Relaxed structures from a DFT study of a Si dangling bond (backed by three Si, a centre of the Pb family) near the interface of Si2N2O on Si(001)

They can include metastable forms and reference structures, such as a clean host or a free molecule. Learned potentials proposed many of the starting structures, and made any amorphous part.

A reaction's end (H9N50O26Si161, net moment 1 μB), relaxed in r2SCAN:
246
Lattice="11.5491 0 0 0 11.5491 0 -0.0578 0.2343 28.0609" pbc="T T T"
O 7.379 7.496 0.117
N 11.334 0.267 0.169
N 3.507 3.348 0.364
Si 9.501 3.939 0.719
Si 6.546 11.504 0.668
Si 1.389 0.353 0.888
Si 5.106 3.716 0.924
Si 5.912 7.641 0.876
Si 1.378 7.78 0.922
Si 9.709 0.118 0.981
Si 10.492 7.816 0.996
Si 2.08 4.037 1.144
Si 1.903 9.822 2.039
Si 5.819 1.819 2.1
Si 9.629 5.881 2.084
Si 5.971 9.657 2.094
Si 9.531 2.077 2.244
Si 5.595 5.716 2.191
Si 9.763 9.685 2.242
Si 1.678 2.095 2.411
Si 1.929 5.987 2.373
Si 7.651 5.806 3.448
Si 3.904 9.754 3.372
Si 3.813 1.912 3.478
Si 7.63 1.985 3.584
Si 11.477 5.766 3.597
Si 7.793 9.614 3.563
Si 0.095 9.744 3.611
Si 11.362 2.035 3.735
Si 3.833 5.921 3.693
Si 3.837 3.868 4.865
Si 7.673 3.924 4.895
Si 7.684 7.695 4.904
Si 11.532 7.755 4.907
Si 3.868 7.889 4.909
Si 3.83 11.586 4.877
Si 7.702 11.573 4.902
Si 11.509 0.067 5.005
Si 11.476 3.934 5.045
Si 5.744 3.912 6.246
Si 5.759 11.589 6.245
Si 1.928 3.867 6.263
Si 9.542 3.912 6.334
Si 9.604 7.728 6.289
Si 1.921 7.76 6.257
Si 5.77 7.78 6.29
Si 1.924 11.598 6.283
Si 9.577 11.575 6.328
Si 1.918 1.966 7.643
Si 5.758 1.98 7.603
Si 1.935 5.798 7.597
Si 5.733 5.816 7.627
Si 1.889 9.669 7.634
Si 5.762 9.698 7.648
Si 9.577 1.969 7.663
Si 9.584 5.816 7.682
Si 9.572 9.65 7.673
Si 3.841 1.972 8.985
Si 7.652 1.969 9.009
Si 11.526 1.962 8.99
Si 0.009 5.763 8.971
Si 3.816 5.775 8.997
Si 7.645 5.8 9.018
Si 3.82 9.665 8.988
Si 7.653 9.685 9.042
Si 11.525 9.653 9.005
Si 0.001 7.683 10.307
Si 3.816 7.711 10.307
Si 7.636 7.728 10.348
Si 3.821 11.605 10.34
Si -0.009 3.86 10.388
Si 3.809 3.857 10.397
Si 7.653 3.865 10.403
Si 7.651 11.624 10.399
Si 11.524 11.597 10.352
Si 9.609 7.68 11.618
Si 1.915 7.715 11.676
Si 5.703 7.671 11.686
Si 1.906 11.642 11.709
Si 5.704 11.593 11.745
Si 9.607 11.599 11.717
Si 1.891 3.846 11.802
Si 5.72 3.824 11.773
Si 9.605 3.845 11.75
Si 9.616 9.596 12.94
Si 9.562 5.811 13.042
Si 5.687 9.601 12.986
Si 1.894 9.68 12.962
Si 1.925 5.827 13.09
Si 5.722 5.762 13.09
Si 1.896 1.928 13.232
Si 5.676 1.925 13.202
Si 9.642 1.927 13.16
Si 7.665 9.416 14.199
Si -0.019 9.739 14.29
Si 3.766 9.664 14.343
Si 7.678 1.789 14.446
Si 7.65 5.697 14.435
Si 11.495 5.955 14.352
Si 3.838 5.781 14.505
Si -0.022 1.954 14.651
Si 3.777 1.952 14.7
Si 7.667 11.245 15.562
Si 3.767 7.78 15.731
Si 11.505 7.912 15.696
Si 7.689 3.731 15.766
Si 0.049 4.125 15.763
Si 7.587 7.629 15.758
Si 3.811 11.419 15.91
Si 11.444 11.416 15.938
Si 3.77 3.991 16.081
Si 5.864 10.68 16.909
Si 9.649 4.124 17.004
Si 9.545 7.969 16.98
Si 1.846 7.866 17.1
Si 5.646 8.172 17.065
Si 9.369 10.941 17.139
Si 5.852 3.668 17.219
Si 1.844 11.108 17.263
Si 1.772 4.659 17.351
H 10.739 2.369 17.794
O 9.236 0.757 18.012
N 9.126 9.428 18.034
N 1.915 9.453 17.99
N 1.662 6.317 18.063
O 10.102 2.972 18.201
N 6.078 2.217 18.255
O 1.476 3.51 18.5
O 5.32 7.306 18.457
N 1.954 0.679 18.605
N 6.28 4.718 18.59
Si 6.206 0.527 18.725
Si 9.796 6.554 18.791
H 9.869 5.104 19.085
N 8.26 7.158 19.267
Si 8.919 1.575 19.386
Si 1.74 2.223 19.443
Si 5.494 5.998 19.422
Si 6.633 3.299 19.497
Si 8.322 8.862 19.525
N 4.897 11.25 19.588
Si 3.359 0.382 19.707
Si 1.141 6.634 19.733
N 11.098 7.236 19.736
Si 1.706 9.514 19.701
N 7.531 0.592 19.865
O 6.85 9.443 19.945
N 3.388 2.088 19.965
N 8.227 3.096 19.959
N 4.09 5.17 19.987
H 7.884 6.723 20.104
O 0.15 9.817 20.076
O 10.14 1.238 20.409
N 2.15 7.972 20.365
N 2.592 10.671 20.622
Si 4.117 3.455 20.664
O 5.707 3.175 20.842
N 1.339 5.363 20.806
Si 10.909 8.584 20.781
Si 5.542 10.066 20.757
O 6.235 6.481 20.852
N 0.829 2.521 20.954
N 9.277 8.912 20.967
Si 3.005 5.514 21.255
N 4.761 8.643 21.446
Si 7.526 0.421 21.567
Si 10.849 2.116 21.576
Si 8.445 3.335 21.663
O 10.062 3.553 21.766
Si 1.347 3.942 21.796
Si 3.115 8.183 21.831
N 3.064 3.918 21.884
N 6.057 11.206 21.975
H 7.717 4.512 22.12
Si 5.921 7.491 22.117
O 0.028 8.361 22.246
Si 2.459 10.828 22.295
N 8.718 11.052 22.353
N 8.057 1.847 22.487
N 3.08 6.626 22.525
Si 8.694 9.371 22.503
O 3.638 0.243 22.737
N 7.195 8.512 22.745
O 1.097 11.464 22.84
N 2.64 9.312 23.016
Si 5.167 0.38 23.215
N 10.764 1.473 23.203
Si 9.14 0.787 23.415
N 5.192 2.091 23.392
H 6.064 2.602 23.419
N 0.816 4.307 23.445
N 5.397 6.438 23.484
H 6.835 8.795 23.659
Si 11.114 8.16 23.785
Si 0.82 1.129 23.88
O 7.961 6.113 23.869
N 10.559 6.569 23.934
N 9.726 9.184 23.945
N 2.208 2.168 23.961
Si 3.791 6.017 24.004
Si 3.885 2.647 24.301
Si 11.335 5.163 24.425
N 3.506 4.357 24.451
Si 6.544 6.012 24.623
Si 1.899 3.718 24.673
Si 2.228 9.421 24.67
Si 9.231 6.01 24.818
N 5.434 11.399 24.809
N 0.896 8.292 24.884
N 8.524 11.63 24.914
N 9.887 4.417 25.013
H 1.838 10.769 24.959
H 5.267 10.446 25.105
O 6.56 4.51 25.23
Si 9.196 10.097 25.301
O 0.559 0.754 25.442
N 3.22 6.836 25.413
O 6.454 7.154 25.789
O 3.476 9.345 25.777
N 0.684 5.585 25.88
Si 1.526 7.036 25.888
N 4.129 2.104 25.969
Si 5.423 1.006 26.072
O 8.068 9.251 26.134
N 6.862 1.998 26.16
O 8.942 6.752 26.236
N 9.797 1.796 26.332
N 1.636 3.279 26.339
O 10.406 10.543 26.302
Si 8.262 1.034 26.378
Si 9.767 3.493 26.439
Si 10.98 0.529 26.543
Si 6.878 3.665 26.604
Si 7.716 7.753 26.617
Si 3.569 7.979 26.668
Si 2.942 2.458 27.142
Si 0.805 4.462 27.26
N 8.374 3.936 27.362
N 2.011 7.697 27.412
O 5.452 11.678 27.455
O 5.781 4.273 27.583
H 10.044 8.192 27.641
N 10.793 4.034 27.694
O 4.738 8.034 27.744
O 2.407 1.035 27.779
N 8.147 0.319 28.005

A reaction's end (H9N50O26Si161, net moment 1 μB), relaxed in r2SCAN:
246
Lattice="11.5491 0 0 0 11.5491 0 -0.0578 0.2343 28.0609" pbc="T T T"
O 7.357 7.499 0.123
N 11.321 0.236 0.166
N 3.495 3.331 0.359
Si 9.487 3.908 0.726
Si 6.533 11.482 0.672
Si 1.377 0.329 0.896
Si 5.097 3.698 0.92
Si 5.886 7.638 0.883
Si 1.357 7.768 0.92
Si 9.695 0.094 0.986
Si 10.475 7.802 0.997
Si 2.072 4.019 1.152
Si 1.89 9.806 2.044
Si 5.809 1.806 2.1
Si 9.618 5.863 2.08
Si 5.953 9.649 2.106
Si 9.519 2.056 2.249
Si 5.583 5.704 2.184
Si 9.748 9.668 2.251
Si 1.667 2.078 2.415
Si 1.917 5.977 2.37
Si 7.639 5.803 3.443
Si 3.89 9.75 3.38
Si 3.803 1.908 3.483
Si 7.617 1.978 3.588
Si 11.467 5.766 3.598
Si 7.78 9.61 3.571
Si 0.083 9.738 3.617
Si 11.352 2.028 3.739
Si 3.824 5.918 3.691
Si 3.826 3.869 4.869
Si 7.663 3.925 4.894
Si 7.674 7.691 4.912
Si 11.525 7.754 4.918
Si 3.861 7.886 4.916
Si 3.821 11.585 4.886
Si 7.69 11.57 4.912
Si 11.502 0.064 5.013
Si 11.467 3.933 5.045
Si 5.736 3.918 6.249
Si 1.917 0.057 6.293
Si 1.918 3.877 6.268
Si 9.533 3.918 6.335
Si 9.595 7.734 6.296
Si 1.916 7.769 6.27
Si 5.762 7.785 6.301
Si 5.749 11.593 6.257
Si 9.569 11.581 6.335
Si 1.912 1.978 7.65
Si 5.752 1.989 7.609
Si 1.928 5.808 7.606
Si 5.726 5.822 7.633
Si 1.889 9.682 7.648
Si 9.573 1.979 7.665
Si 9.578 5.823 7.685
Si 5.752 9.704 7.661
Si 9.567 9.658 7.679
Si 3.837 1.994 8.991
Si 7.649 1.984 9.013
Si 11.521 1.98 8.998
Si 0.001 5.78 8.98
Si 3.81 5.788 9.008
Si 7.641 5.81 9.022
Si 3.817 9.689 9.015
Si 7.65 9.699 9.05
Si 11.52 9.673 9.015
Si -0.003 7.704 10.317
Si 3.809 7.724 10.323
Si 3.824 0.094 10.364
Si 7.651 0.094 10.406
Si -0.013 3.878 10.399
Si 3.805 3.873 10.413
Si 7.653 3.88 10.41
Si 7.633 7.74 10.353
Si 11.523 11.621 10.366
Si 9.606 7.702 11.628
Si 1.903 0.136 11.725
Si 1.907 7.728 11.693
Si 5.703 7.693 11.693
Si 9.604 11.63 11.726
Si 5.717 0.097 11.763
Si 5.722 3.846 11.78
Si 1.887 3.866 11.811
Si 9.602 3.865 11.758
Si 9.613 9.625 12.94
Si 5.678 9.641 12.972
Si 1.904 9.71 12.953
Si 1.912 5.835 13.111
Si 5.722 5.782 13.095
Si 9.564 5.832 13.05
Si 5.709 1.978 13.246
Si 9.642 1.957 13.179
Si 1.883 1.968 13.265
Si 7.649 9.491 14.185
Si 3.771 9.687 14.345
Si -0.007 9.768 14.27
Si 7.655 5.749 14.442
Si 11.479 5.953 14.389
Si 7.718 1.892 14.531
Si 3.838 5.796 14.507
Si 3.787 1.975 14.713
Si 11.502 1.991 14.699
Si 7.665 11.306 15.576
Si 7.562 7.698 15.719
Si 3.773 7.795 15.724
Si -0.029 7.943 15.67
Si 7.79 3.866 15.872
Si 0.006 4.147 15.856
Si 3.81 11.44 15.917
Si 11.443 11.424 15.932
Si 3.789 4.006 16.078
Si 9.536 8.062 16.889
Si 5.863 10.693 16.909
Si 1.853 7.862 17.08
Si 5.639 8.186 17.069
Si 9.373 10.93 17.121
Si 5.877 3.711 17.2
Si 9.699 4.369 17.29
Si 1.801 4.645 17.332
Si 1.837 11.105 17.254
H 10.571 2.363 17.808
N 1.69 6.301 18.041
N 1.912 9.445 17.981
N 9.108 9.436 18.028
O 9.29 0.715 18.052
N 6.069 2.234 18.245
O 10.01 2.947 18.344
O 1.486 3.515 18.51
Si 9.767 6.502 18.532
O 5.321 7.298 18.463
N 1.937 0.678 18.604
N 6.294 4.715 18.633
Si 6.182 0.539 18.72
N 8.258 7.09 19.158
Si 8.965 1.597 19.361
Si 1.731 2.217 19.437
Si 5.494 6.004 19.442
Si 6.543 3.279 19.509
Si 8.313 8.8 19.482
N 4.883 11.248 19.606
Si 3.328 0.355 19.708
H 8.706 4.03 19.716
Si 1.129 6.562 19.69
N 11.028 7.038 19.665
Si 1.666 9.459 19.681
N 7.504 0.745 19.881
O 6.87 9.463 19.925
N 3.368 2.064 19.989
N 8.209 3.197 20.043
N 4.11 5.146 20.021
H 7.926 6.646 20.009
O 0.087 9.656 20.03
N 2.122 7.919 20.344
O 10.1 1.254 20.46
N 2.532 10.636 20.598
Si 4.098 3.424 20.695
Si 10.859 8.405 20.73
Si 5.541 10.045 20.748
N 1.344 5.331 20.805
O 5.695 3.123 20.881
O 6.263 6.485 20.86
N 9.238 8.783 20.948
N 0.802 2.522 20.956
Si 3.001 5.495 21.265
N 4.748 8.624 21.434
Si 7.528 0.399 21.562
Si 10.844 2.114 21.613
O 10.017 3.548 21.811
Si 1.343 3.925 21.81
Si 3.091 8.155 21.811
Si 8.409 3.304 21.867
N 3.055 3.901 21.907
N 6.065 11.186 21.968
Si 5.912 7.48 22.131
O -0.007 8.204 22.194
H 7.667 4.477 22.29
Si 2.432 10.8 22.273
N 8.743 11.014 22.298
N 8.031 1.793 22.541
N 3.07 6.609 22.53
Si 8.695 9.326 22.473
O 3.633 0.208 22.681
N 7.174 8.516 22.749
O 1.085 11.454 22.831
N 2.604 9.285 22.99
Si 5.148 0.354 23.203
N 10.752 1.451 23.22
Si 9.151 0.713 23.422
N 5.168 2.065 23.388
H 6.048 2.549 23.505
N 0.799 4.276 23.45
N 5.386 6.416 23.488
H 6.799 8.857 23.636
Si 11.104 8.093 23.753
Si 0.82 1.103 23.894
O 7.945 6.105 23.885
N 9.742 9.154 23.905
N 2.2 2.145 23.963
Si 3.778 5.996 24.012
N 10.53 6.519 23.952
Si 3.87 2.621 24.316
Si 11.314 5.12 24.44
N 3.494 4.334 24.458
Si 6.526 5.985 24.637
Si 2.201 9.378 24.649
Si 1.886 3.697 24.688
Si 9.208 5.964 24.842
N 0.885 8.234 24.85
N 5.401 11.365 24.796
H 1.788 10.717 24.941
N 8.514 11.564 24.897
N 9.862 4.366 25.013
H 5.218 10.415 25.091
O 6.558 4.471 25.217
Si 9.206 10.038 25.284
O 0.56 0.722 25.448
N 3.208 6.807 25.421
O 3.457 9.317 25.746
O 6.432 7.11 25.812
N 0.674 5.543 25.883
Si 1.512 6.999 25.888
N 4.119 2.075 25.974
Si 5.408 0.968 26.068
N 6.853 1.953 26.13
O 8.078 9.189 26.102
N 9.784 1.743 26.306
N 1.623 3.243 26.343
O 8.917 6.689 26.265
O 10.413 10.498 26.279
Si 8.249 0.983 26.368
Si 9.751 3.439 26.445
Si 10.973 0.487 26.546
Si 6.867 3.619 26.597
Si 7.701 7.712 26.63
Si 3.548 7.966 26.667
Si 2.933 2.432 27.154
Si 0.79 4.423 27.273
N 8.359 3.881 27.362
N 1.986 7.689 27.4
O 5.447 11.642 27.447
O 5.763 4.229 27.565
H 10.02 8.19 27.645
N 10.776 3.987 27.691
O 4.718 8.04 27.74
O 2.398 1.007 27.784
N 8.136 0.286 27.995

A reaction's end (H9N50O26Si161, net moment 1 μB), relaxed in r2SCAN:
246
Lattice="11.5491 0 0 0 11.5491 0 -0.0578 0.2343 28.0609" pbc="T T T"
O 7.344 7.474 0.117
N 11.316 0.228 0.176
N 3.491 3.345 0.374
Si 9.483 3.905 0.728
Si 6.527 11.486 0.678
Si 1.37 0.345 0.893
Si 5.092 3.705 0.928
Si 5.876 7.639 0.863
Si 1.37 7.787 0.908
Si 9.693 0.097 0.988
Si 10.479 7.809 0.993
Si 2.066 4.033 1.153
Si 1.896 9.821 2.047
Si 5.807 1.812 2.111
Si 9.622 5.871 2.08
Si 5.955 9.646 2.106
Si 5.578 5.717 2.188
Si 9.52 2.059 2.26
Si 9.755 9.672 2.256
Si 1.668 2.093 2.42
Si 1.924 5.995 2.368
Si 7.642 5.816 3.442
Si 3.895 9.759 3.384
Si 3.804 1.913 3.489
Si 7.618 1.984 3.595
Si 11.474 5.779 3.596
Si 7.783 9.616 3.57
Si 0.092 9.75 3.619
Si 11.357 2.039 3.746
Si 3.825 5.929 3.696
Si 3.832 0.043 4.892
Si 3.833 3.879 4.872
Si 7.67 3.937 4.894
Si 7.684 7.7 4.913
Si 11.537 7.765 4.918
Si 3.868 7.896 4.921
Si 7.698 11.576 4.914
Si 11.515 0.074 5.018
Si 11.481 3.948 5.047
Si 5.747 3.933 6.249
Si 1.93 0.067 6.3
Si 5.761 0.055 6.261
Si 1.931 3.89 6.273
Si 9.545 3.931 6.329
Si 9.607 7.746 6.294
Si 1.926 7.781 6.274
Si 5.773 7.798 6.3
Si 9.581 11.591 6.334
Si 5.768 2.005 7.61
Si 1.944 5.823 7.614
Si 5.742 5.836 7.637
Si 1.929 1.991 7.654
Si 9.589 1.992 7.661
Si 9.597 5.833 7.681
Si 1.905 9.692 7.659
Si 5.771 9.716 7.667
Si 9.585 9.671 7.681
Si -0.014 1.995 8.994
Si 3.857 2.019 8.993
Si 7.668 2 9.009
Si 0.014 5.79 8.979
Si 3.831 5.81 9.013
Si 7.664 5.819 9.018
Si -0.015 9.683 9.02
Si 3.838 9.705 9.021
Si 7.672 9.712 9.051
Si 0.012 7.712 10.317
Si 3.837 7.744 10.335
Si 7.672 7.749 10.345
Si -0.009 0.087 10.359
Si 3.849 0.117 10.359
Si 7.678 0.111 10.4
Si 0.004 3.891 10.396
Si 3.829 3.899 10.417
Si 7.678 3.892 10.409
Si 9.629 7.71 11.643
Si 9.627 0.1 11.728
Si 1.926 0.157 11.711
Si 1.92 7.743 11.689
Si 5.753 7.698 11.687
Si 5.746 0.122 11.759
Si 1.904 3.89 11.812
Si 5.753 3.873 11.784
Si 9.626 3.88 11.764
Si 9.643 9.646 12.943
Si 1.915 9.731 12.934
Si 5.738 9.655 12.945
Si 5.781 5.803 13.108
Si 9.592 5.84 13.066
Si 1.932 5.859 13.116
Si 1.905 1.985 13.25
Si 5.739 1.999 13.242
Si 9.671 1.973 13.183
Si 7.688 9.54 14.208
Si 3.812 9.646 14.272
Si 0.017 9.831 14.277
Si 11.505 5.965 14.409
Si 7.744 1.946 14.532
Si 3.878 5.781 14.486
Si 7.702 5.761 14.485
Si -0.007 2.023 14.695
Si 3.808 1.973 14.691
Si -0.017 7.994 15.65
Si 7.676 11.376 15.588
Si 7.603 7.746 15.732
Si 3.793 7.779 15.691
Si 3.865 11.388 15.808
Si 7.854 3.879 15.934
Si 0.056 4.155 15.872
Si 11.471 11.492 15.949
Si 3.838 3.992 16.06
Si 9.558 8.3 16.879
Si 5.863 10.677 16.9
Si 1.865 7.833 17.064
Si 5.65 8.161 17.061
Si 5.909 3.655 17.232
Si 1.93 11.015 17.168
Si 9.379 11.167 17.191
Si 9.805 4.49 17.334
Si 1.866 4.648 17.359
N 1.927 9.391 17.94
O 9.243 1.038 18.025
N 1.703 6.312 18.018
N 9.091 9.638 18.045
N 6.069 2.177 18.263
N 2.231 0.613 18.363
Si 9.778 6.661 18.414
O 5.308 7.254 18.421
O 1.722 3.593 18.56
N 6.27 4.679 18.636
Si 6.163 0.484 18.746
O 10.221 3.58 18.654
H 0.182 1.709 18.807
N 8.255 7.195 19.045
Si 1.501 2.126 19.308
H 9.643 3.808 19.405
Si 5.453 5.963 19.43
Si 8.835 1.492 19.524
Si 6.549 3.248 19.54
Si 8.294 8.876 19.477
N 11.021 7.068 19.611
N 4.878 11.207 19.615
Si 3.33 0.358 19.65
Si 1.116 6.563 19.682
Si 1.663 9.461 19.653
H 7.887 6.686 19.845
N 7.495 0.482 19.898
O 6.81 9.389 19.934
N 3.197 2.006 20.037
N 4.055 5.145 19.991
O 0.078 9.66 19.985
N 8.137 3.023 20.057
N 2.103 7.925 20.328
O 10.045 1.212 20.548
Si 3.977 3.365 20.644
N 2.484 10.669 20.557
Si 10.849 8.418 20.703
O 5.577 3.071 20.83
N 1.306 5.361 20.822
O 6.254 6.469 20.819
Si 5.506 10.014 20.758
N 9.229 8.805 20.932
N 0.74 2.546 21.05
Si 2.976 5.487 21.26
N 4.719 8.591 21.433
Si 7.476 0.324 21.617
Si 10.791 2.141 21.664
Si 8.315 3.251 21.781
Si 1.304 3.931 21.814
Si 3.063 8.143 21.802
O 9.916 3.538 21.876
N 3.022 3.908 21.908
N 6.015 11.116 22.013
Si 5.897 7.446 22.102
H 7.515 4.386 22.221
O -0.042 8.199 22.176
Si 2.384 10.816 22.236
N 8.704 10.973 22.359
N 3.047 6.605 22.53
Si 8.681 9.292 22.482
N 7.969 1.744 22.558
N 7.167 8.466 22.735
O 3.59 11.73 22.718
O 1.042 11.453 22.829
N 2.554 9.291 22.949
Si 5.106 0.318 23.225
N 10.703 1.45 23.273
Si 9.109 0.709 23.441
N 5.155 2.027 23.401
H 6.039 2.516 23.436
N 0.806 4.312 23.489
N 5.372 6.389 23.472
H 6.779 8.813 23.614
Si 11.093 8.079 23.743
Si 0.785 1.103 23.891
O 7.936 6.065 23.879
N 9.725 9.126 23.922
N 2.187 2.128 23.984
Si 3.762 5.979 23.997
N 10.519 6.51 23.961
Si 3.864 2.611 24.304
N 3.498 4.319 24.458
Si 11.312 5.128 24.477
Si 6.513 5.964 24.619
Si 2.19 9.382 24.61
Si 1.891 3.681 24.673
Si 9.196 5.947 24.839
N 0.882 8.232 24.833
N 5.376 11.353 24.826
H 1.784 10.715 24.941
N 8.495 11.55 24.933
N 9.865 4.362 25.046
H 5.194 10.406 25.132
O 6.544 4.463 25.235
Si 9.195 10.024 25.293
N 3.193 6.779 25.428
O 0.558 0.719 25.463
O 3.466 9.298 25.693
O 6.416 7.103 25.792
N 0.612 5.596 25.95
Si 1.497 7.014 25.891
N 4.116 2.087 25.984
Si 5.395 0.972 26.076
O 8.069 9.181 26.127
N 6.846 1.948 26.163
N 9.774 1.732 26.342
N 1.623 3.281 26.348
O 8.898 6.675 26.265
O 10.405 10.484 26.295
Si 8.239 0.972 26.381
Si 10.965 0.474 26.544
Si 9.751 3.427 26.461
Si 6.863 3.618 26.607
Si 7.683 7.697 26.616
Si 3.55 7.965 26.635
Si 2.928 2.456 27.147
Si 0.776 4.445 27.279
N 8.356 3.875 27.383
N 1.99 7.727 27.394
O 5.429 11.653 27.47
O 5.774 4.24 27.589
H 10.017 8.185 27.644
N 10.779 3.96 27.721
O 4.71 8.055 27.728
O 2.389 1.036 27.794
N 8.127 0.281 28.023

A reaction's end (H9N50O26Si161, net moment 1 μB), relaxed in r2SCAN under constraints:
246
Lattice="11.5491 0 0 0 11.5491 0 -0.0578 0.2343 28.0609" pbc="T T T"
O 7.371 7.512 0.122
N 11.334 0.248 0.164
N 3.508 3.343 0.357
Si 9.5 3.919 0.723
Si 6.546 11.494 0.669
Si 1.39 0.341 0.894
Si 5.11 3.71 0.918
Si 5.899 7.65 0.88
Si 1.371 7.78 0.918
Si 9.708 0.105 0.984
Si 10.488 7.814 0.995
Si 2.085 4.03 1.149
Si 1.903 9.818 2.042
Si 5.822 1.817 2.097
Si 9.631 5.875 2.077
Si 5.966 9.661 2.103
Si 9.532 2.067 2.247
Si 5.596 5.716 2.182
Si 9.761 9.68 2.248
Si 1.68 2.09 2.413
Si 1.93 5.989 2.368
Si 7.652 5.815 3.441
Si 3.903 9.762 3.378
Si 3.816 1.919 3.48
Si 7.63 1.989 3.585
Si 11.479 5.777 3.595
Si 7.793 9.621 3.568
Si 0.095 9.749 3.615
Si 11.365 2.039 3.737
Si 3.836 5.929 3.689
Si 3.834 0.047 4.884
Si 3.839 3.88 4.867
Si 7.675 3.936 4.892
Si 7.686 7.702 4.909
Si 11.537 7.765 4.915
Si 3.873 7.897 4.914
Si 7.703 11.581 4.909
Si 11.514 0.075 5.011
Si 11.48 3.944 5.043
Si 5.748 3.929 6.247
Si 1.929 0.068 6.291
Si 5.762 0.055 6.254
Si 1.931 3.887 6.265
Si 9.546 3.929 6.332
Si 9.608 7.745 6.294
Si 1.928 7.779 6.267
Si 5.774 7.796 6.298
Si 9.581 11.592 6.333
Si 1.924 1.989 7.647
Si 5.764 2 7.606
Si 1.94 5.819 7.604
Si 5.738 5.833 7.631
Si 1.901 9.693 7.646
Si 9.585 1.989 7.663
Si 9.59 5.834 7.683
Si 5.764 9.714 7.659
Si 9.579 9.669 7.677
Si -0.016 1.99 8.995
Si 3.849 2.004 8.989
Si 7.66 1.995 9.011
Si 0.014 5.79 8.977
Si 3.822 5.798 9.005
Si 7.653 5.821 9.02
Si -0.017 9.683 9.013
Si 3.828 9.699 9.012
Si 7.662 9.709 9.048
Si 0.009 7.714 10.315
Si 3.821 7.734 10.32
Si 3.835 0.104 10.361
Si 7.663 0.105 10.403
Si -0.001 3.888 10.396
Si 3.817 3.883 10.41
Si 7.665 3.89 10.408
Si 7.645 7.75 10.351
Si -0.014 11.631 10.363
Si 9.617 7.712 11.625
Si 1.915 0.145 11.722
Si 1.918 7.737 11.691
Si 5.714 7.704 11.69
Si 9.615 11.64 11.724
Si 5.728 0.107 11.76
Si 1.899 3.876 11.809
Si 5.734 3.856 11.777
Si 9.614 3.876 11.756
Si 9.625 9.634 12.938
Si 9.575 5.842 13.049
Si 1.916 9.719 12.951
Si 5.69 9.652 12.97
Si 1.923 5.845 13.109
Si 5.733 5.793 13.092
Si 5.72 1.988 13.243
Si 9.654 1.967 13.177
Si 1.894 1.978 13.262
Si 7.661 9.502 14.183
Si 3.783 9.698 14.343
Si 0.005 9.777 14.267
Si 7.666 5.76 14.438
Si 11.49 5.96 14.388
Si 7.728 1.901 14.528
Si 3.849 5.807 14.504
Si 3.799 1.986 14.71
Si 11.514 1.999 14.697
Si 7.679 11.316 15.575
Si 7.573 7.708 15.717
Si 3.785 7.807 15.722
Si -0.017 7.951 15.668
Si 7.797 3.876 15.866
Si 0.015 4.154 15.856
Si 11.455 11.432 15.929
Si 3.822 11.451 15.915
Si 3.8 4.018 16.075
Si 9.548 8.069 16.886
Si 5.877 10.706 16.908
Si 1.865 7.873 17.078
Si 5.651 8.198 17.067
Si 9.388 10.938 17.119
Si 5.887 3.724 17.199
Si 9.702 4.394 17.278
Si 1.812 4.656 17.331
Si 1.849 11.116 17.252
H 10.573 2.369 17.803
N 1.702 6.312 18.038
N 9.121 9.443 18.023
N 1.925 9.456 17.978
O 9.306 0.714 18.056
N 6.083 2.249 18.243
O 10.014 2.944 18.35
O 1.498 3.528 18.51
Si 9.78 6.513 18.533
O 5.333 7.311 18.462
N 1.95 0.689 18.601
N 6.306 4.729 18.631
Si 6.197 0.554 18.719
N 8.271 7.102 19.158
Si 8.985 1.617 19.354
Si 1.743 2.229 19.435
Si 5.507 6.017 19.44
Si 6.558 3.292 19.509
Si 8.326 8.812 19.479
N 4.897 11.262 19.603
Si 3.342 0.367 19.706
H 8.718 4.05 19.717
Si 1.143 6.575 19.689
N 11.042 7.051 19.663
Si 1.68 9.471 19.678
N 7.519 0.766 19.878
O 6.884 9.477 19.922
N 3.381 2.076 19.986
N 8.222 3.217 20.045
N 4.122 5.159 20.017
H 7.939 6.658 20.008
O 0.101 9.668 20.027
N 2.136 7.931 20.341
O 10.111 1.268 20.462
N 2.546 10.649 20.595
Si 4.11 3.437 20.692
Si 10.872 8.418 20.728
Si 5.556 10.059 20.746
N 1.357 5.343 20.803
O 5.707 3.136 20.878
O 6.275 6.498 20.858
N 9.252 8.797 20.945
N 0.816 2.534 20.954
Si 3.014 5.508 21.263
N 4.762 8.638 21.432
Si 7.544 0.416 21.558
Si 10.857 2.127 21.612
O 10.033 3.563 21.812
Si 1.356 3.938 21.808
Si 3.105 8.168 21.808
Si 8.424 3.32 21.867
N 3.068 3.913 21.904
N 6.081 11.201 21.963
Si 5.926 7.493 22.128
O 0.006 8.218 22.192
H 7.683 4.492 22.295
Si 2.447 10.813 22.271
N 8.756 11.029 22.295
N 8.046 1.808 22.54
N 3.084 6.622 22.527
Si 8.708 9.341 22.47
O 3.649 0.219 22.678
N 7.188 8.53 22.746
O 1.1 11.466 22.829
N 2.618 9.297 22.987
Si 5.164 0.367 23.199
N 10.766 1.464 23.219
Si 9.164 0.727 23.42
N 5.183 2.078 23.386
N 0.813 4.289 23.449
H 6.062 2.564 23.497
N 5.4 6.43 23.486
H 6.813 8.87 23.633
Si 11.118 8.106 23.75
Si 0.834 1.115 23.892
O 7.959 6.12 23.884
N 9.755 9.167 23.902
N 2.214 2.157 23.96
Si 3.792 6.009 24.009
N 10.543 6.533 23.95
Si 3.884 2.634 24.313
Si 11.327 5.133 24.437
N 3.508 4.346 24.455
Si 6.54 5.999 24.635
Si 2.215 9.391 24.645
Si 1.9 3.709 24.686
Si 9.222 5.978 24.841
N 0.898 8.247 24.847
N 5.415 11.378 24.792
H 1.801 10.73 24.939
N 8.528 11.577 24.894
N 9.876 4.38 25.011
H 5.231 10.428 25.088
O 6.572 4.484 25.215
Si 9.22 10.051 25.282
O 0.574 0.735 25.447
N 3.222 6.82 25.418
O 3.47 9.33 25.743
O 6.445 7.123 25.811
N 0.686 5.556 25.881
Si 1.525 7.012 25.886
N 4.133 2.087 25.971
Si 5.422 0.981 26.065
N 6.867 1.966 26.128
O 8.092 9.202 26.1
N 9.798 1.756 26.304
N 1.637 3.256 26.341
O 8.931 6.702 26.264
O 10.427 10.511 26.276
Si 8.262 0.995 26.366
Si 9.765 3.451 26.442
Si 10.987 0.5 26.543
Si 6.881 3.632 26.595
Si 7.715 7.725 26.629
Si 3.561 7.979 26.664
Si 2.946 2.444 27.151
Si 0.804 4.436 27.27
N 8.373 3.893 27.36
N 2 7.702 27.398
O 5.46 11.655 27.444
O 5.777 4.242 27.562
H 10.035 8.202 27.642
N 10.79 3.999 27.689
O 4.731 8.053 27.737
O 2.411 1.02 27.781
N 8.149 0.298 27.993
